Relaxed structures from a DFT study of N on Si's site next to interstitial N in Si (Fd-3m)

They can include metastable forms and reference structures, such as a clean host or a free molecule. Learned potentials proposed many of the starting structures, and made any amorphous part.

A periodic cell (N2Si255), relaxed in r2SCAN:
257
Lattice="-10.8885 10.8885 10.8885 10.8885 -10.8885 10.8885 10.8885 10.8885 -10.8885" pbc="T T T"
Si 12.237 9.521 -6.815
Si 6.811 14.96 -6.812
Si 8.162 8.163 -5.453
Si 13.599 8.165 -5.455
Si 5.451 5.458 -5.432
Si 5.443 10.88 -5.444
Si 8.171 13.604 -5.449
Si 5.465 16.308 -5.444
Si 9.518 4.081 -4.076
Si 6.819 6.813 -4.071
Si 12.241 6.792 -4.103
Si 4.106 9.522 -4.055
Si 9.521 9.528 -4.103
Si 6.8 12.245 -4.09
Si 4.085 14.963 -4.084
Si 4.11 4.138 -4.031
Si 10.872 8.15 -2.756
Si 5.45 2.738 -2.691
Si 16.341 2.729 -2.724
Si 13.604 5.442 -2.73
Si 2.726 5.478 -2.684
Si 8.172 5.452 -2.703
Si 5.485 8.173 -2.677
Si 2.726 10.883 -2.71
Si 8.16 10.882 -2.734
Si 5.449 13.607 -2.72
Si 12.255 4.075 -1.363
Si 14.962 6.809 -1.372
Si 12.217 9.511 -1.408
Si 4.093 12.244 -1.354
Si 9.506 12.25 -1.386
Si 4.073 17.678 -1.35
Si 9.536 1.356 -1.344
Si 1.356 4.121 -1.327
Si 6.815 4.093 -1.337
Si 4.099 6.827 -1.328
Si 9.543 6.811 -1.342
Si 1.356 9.528 -1.35
Si 6.873 9.524 -1.299
Si 10.854 10.869 -0.052
Si -0.003 0.003 0.001
Si 2.721 2.732 0.004
Si 8.174 2.722 0.013
Si 13.618 2.702 -0.013
Si 19.04 2.734 0.008
Si 10.896 5.433 0.004
Si -0.017 5.477 0.022
Si 5.468 5.464 0.024
Si 2.726 8.184 0.021
Si 13.569 8.16 -0.038
Si -0.015 10.882 0.013
Si 5.467 10.892 0.011
Si 2.723 13.606 0.001
Si 5.446 16.323 0.005
Si 2.713 19.053 -0.001
Si 8.281 8.185 0.105
Si 14.987 4.049 1.345
Si 1.348 1.378 1.362
Si 6.804 1.359 1.359
Si 12.26 1.35 1.36
Si 17.696 1.352 1.358
Si 4.093 4.093 1.365
Si 9.542 4.078 1.369
Si 1.356 6.826 1.378
Si 6.847 6.822 1.385
Si 12.29 6.767 1.355
Si 4.098 9.54 1.374
Si 1.355 12.247 1.363
Si 6.839 12.242 1.369
Si 4.089 14.958 1.365
Si 1.353 17.684 1.357
Si 9.72 9.521 1.522
Si 2.715 0.005 2.718
Si 8.166 -0.005 2.717
Si 13.622 -0.01 2.716
Si 19.057 -0.008 2.717
Si -0.024 2.75 2.717
Si 5.463 2.739 2.723
Si 10.901 2.71 2.724
Si 16.338 2.703 2.723
Si 13.642 5.397 2.706
Si 2.726 5.455 2.723
Si 8.235 5.482 2.735
Si -0.016 8.179 2.735
Si 5.47 8.183 2.731
Si 2.725 10.894 2.729
Si 8.223 10.898 2.739
Si -0.015 13.608 2.716
Si 5.462 13.603 2.727
Si 2.72 16.323 2.718
Si -0.019 19.032 2.72
Si 11.238 8.155 2.924
N 12.59 8.827 3.945
Si 14.974 -4.082 4.087
Si 6.805 -1.366 4.078
Si 12.255 -1.365 4.089
Si 17.69 -1.366 4.076
Si 14.97 1.349 4.087
Si -1.361 1.361 4.075
Si 4.088 1.37 4.076
Si 9.532 1.352 4.079
Si 1.356 4.095 4.078
Si 6.843 4.107 4.081
Si 12.26 4.068 4.086
Si -1.385 6.816 4.087
Si 4.097 6.818 4.077
Si 9.632 6.839 4.11
Si 15.005 6.753 4.064
Si 1.357 9.534 4.089
Si 6.843 9.54 4.088
Si 4.094 12.248 4.09
Si -1.382 12.253 4.084
Si 1.355 14.961 4.076
Si -1.394 17.66 4.077
Si 4.073 17.698 4.074
Si 13.51 8.06 5.271
Si 5.434 -5.427 5.44
Si 8.167 -2.725 5.442
Si 0 0.003 5.433
Si 5.438 -0.004 5.435
Si 2.726 2.735 5.433
Si 8.169 2.71 5.439
Si -0.011 5.451 5.439
Si 5.472 5.468 5.432
Si -2.757 8.174 5.437
Si 2.727 8.168 5.442
Si 8.236 8.196 5.436
Si -0.012 10.895 5.443
Si 5.464 10.889 5.448
Si 2.723 13.609 5.442
Si -0.012 16.317 5.435
Si 13.622 -2.721 5.461
Si 10.883 -0.008 5.454
Si 13.61 2.707 5.453
Si 10.888 5.397 5.472
Si -2.743 13.605 5.456
Si -5.428 10.862 5.555
Si 9.685 9.599 6.667
Si 9.521 -6.775 6.821
Si 6.796 -4.071 6.805
Si 12.25 -4.08 6.816
Si 4.07 -1.359 6.794
Si 9.507 -1.36 6.822
Si 1.36 1.369 6.79
Si 6.801 1.356 6.793
Si 12.245 1.35 6.818
Si -1.367 4.086 6.802
Si 4.096 4.104 6.783
Si 9.518 4.051 6.822
Si -4.099 6.804 6.807
Si 1.359 6.806 6.801
Si 6.847 6.827 6.792
Si 12.24 6.787 6.794
Si -1.38 9.532 6.798
Si 4.097 9.521 6.802
Si 1.359 12.248 6.804
Si 6.825 12.262 6.8
Si 4.086 14.973 6.8
Si -4.069 12.255 6.859
Si 5.452 2.738 8.135
Si -5.516 8.151 8.13
Si 10.903 8.191 8.128
Si 8.251 10.898 8.094
Si 10.861 -8.114 8.221
Si 8.155 -5.421 8.176
Si 5.428 -2.714 8.162
Si 10.878 -2.718 8.177
Si 2.71 0.003 8.151
Si 8.127 -0.003 8.191
Si -0.003 2.721 8.158
Si 10.875 2.7 8.188
Si -2.728 5.448 8.165
Si 2.727 5.441 8.16
Si 8.17 5.442 8.166
Si 13.613 5.438 8.161
Si -0.007 8.17 8.153
Si 5.465 8.159 8.161
Si -2.716 10.883 8.193
Si 2.727 10.881 8.156
Si -0.004 13.605 8.168
Si 9.519 -9.515 9.541
Si 6.799 -6.786 9.535
Si 9.502 -4.059 9.547
Si 4.083 1.389 9.481
Si -4.079 4.082 9.531
Si 1.357 4.077 9.522
Si 6.8 4.082 9.525
Si 12.244 4.077 9.525
Si -1.364 6.81 9.518
Si 4.094 6.793 9.529
Si 9.536 6.821 9.499
Si -4.125 9.517 9.5
Si 1.362 9.523 9.518
Si 6.859 9.532 9.477
Si -6.818 12.248 9.521
Si 4.094 12.24 9.512
Si 6.735 -1.348 9.565
Si 9.498 1.349 9.552
Si 5.427 -5.425 10.894
Si 8.124 -2.698 10.905
Si 5.338 0.027 10.922
Si -2.707 2.724 10.888
Si 2.73 2.711 10.871
Si 8.123 2.709 10.91
Si 5.434 5.416 10.905
Si 10.877 5.445 10.876
Si 0.009 5.455 10.873
Si -2.742 8.164 10.868
Si 2.729 8.163 10.878
Si 8.17 8.159 10.876
Si -5.455 10.889 10.883
Si 0.009 10.879 10.893
Si 5.476 10.882 10.855
Si 1.46 1.188 12.143
Si 3.733 -1.16 12.238
Si -1.29 4.047 12.234
Si 9.505 4.078 12.243
Si -4.064 6.785 12.247
Si 1.369 6.804 12.248
Si 6.8 6.793 12.242
Si -6.809 9.524 12.247
Si -1.369 9.519 12.239
Si 4.101 9.525 12.227
Si 9.527 9.518 12.245
Si 9.485 -6.761 12.256
Si 6.69 -3.979 12.269
Si 9.5 -1.353 12.267
Si 6.735 1.353 12.28
Si 4.067 4.044 12.274
N 2.38 -0.138 12.911
Si 8.097 -5.382 13.607
Si 5.251 -2.561 13.604
Si 8.127 0.004 13.624
Si 0.115 2.648 13.564
Si -2.681 5.417 13.601
Si 2.724 5.44 13.616
Si 8.112 5.394 13.616
Si -5.437 8.155 13.603
Si 0.002 8.163 13.607
Si 5.444 8.161 13.601
Si 5.286 2.583 13.683
Si 2.041 -0.331 14.64
Si -1.379 1.471 14.946
Si 6.748 -1.344 14.982
Si 6.72 4.011 14.981
Si -4.091 4.11 14.966
Si 1.385 4.064 14.979
Si -1.351 6.8 14.973
Si 3.936 1.199 15.198
Si 0.146 0.226 16.171
Si -2.737 2.776 16.338
Si 0.012 5.437 16.332
Si 2.736 2.787 16.432
Si 3.967 -1.408 17.619
Si 1.346 1.46 17.759
Si 2.697 0.007 19.036
Si 1.358 -1.356 20.412
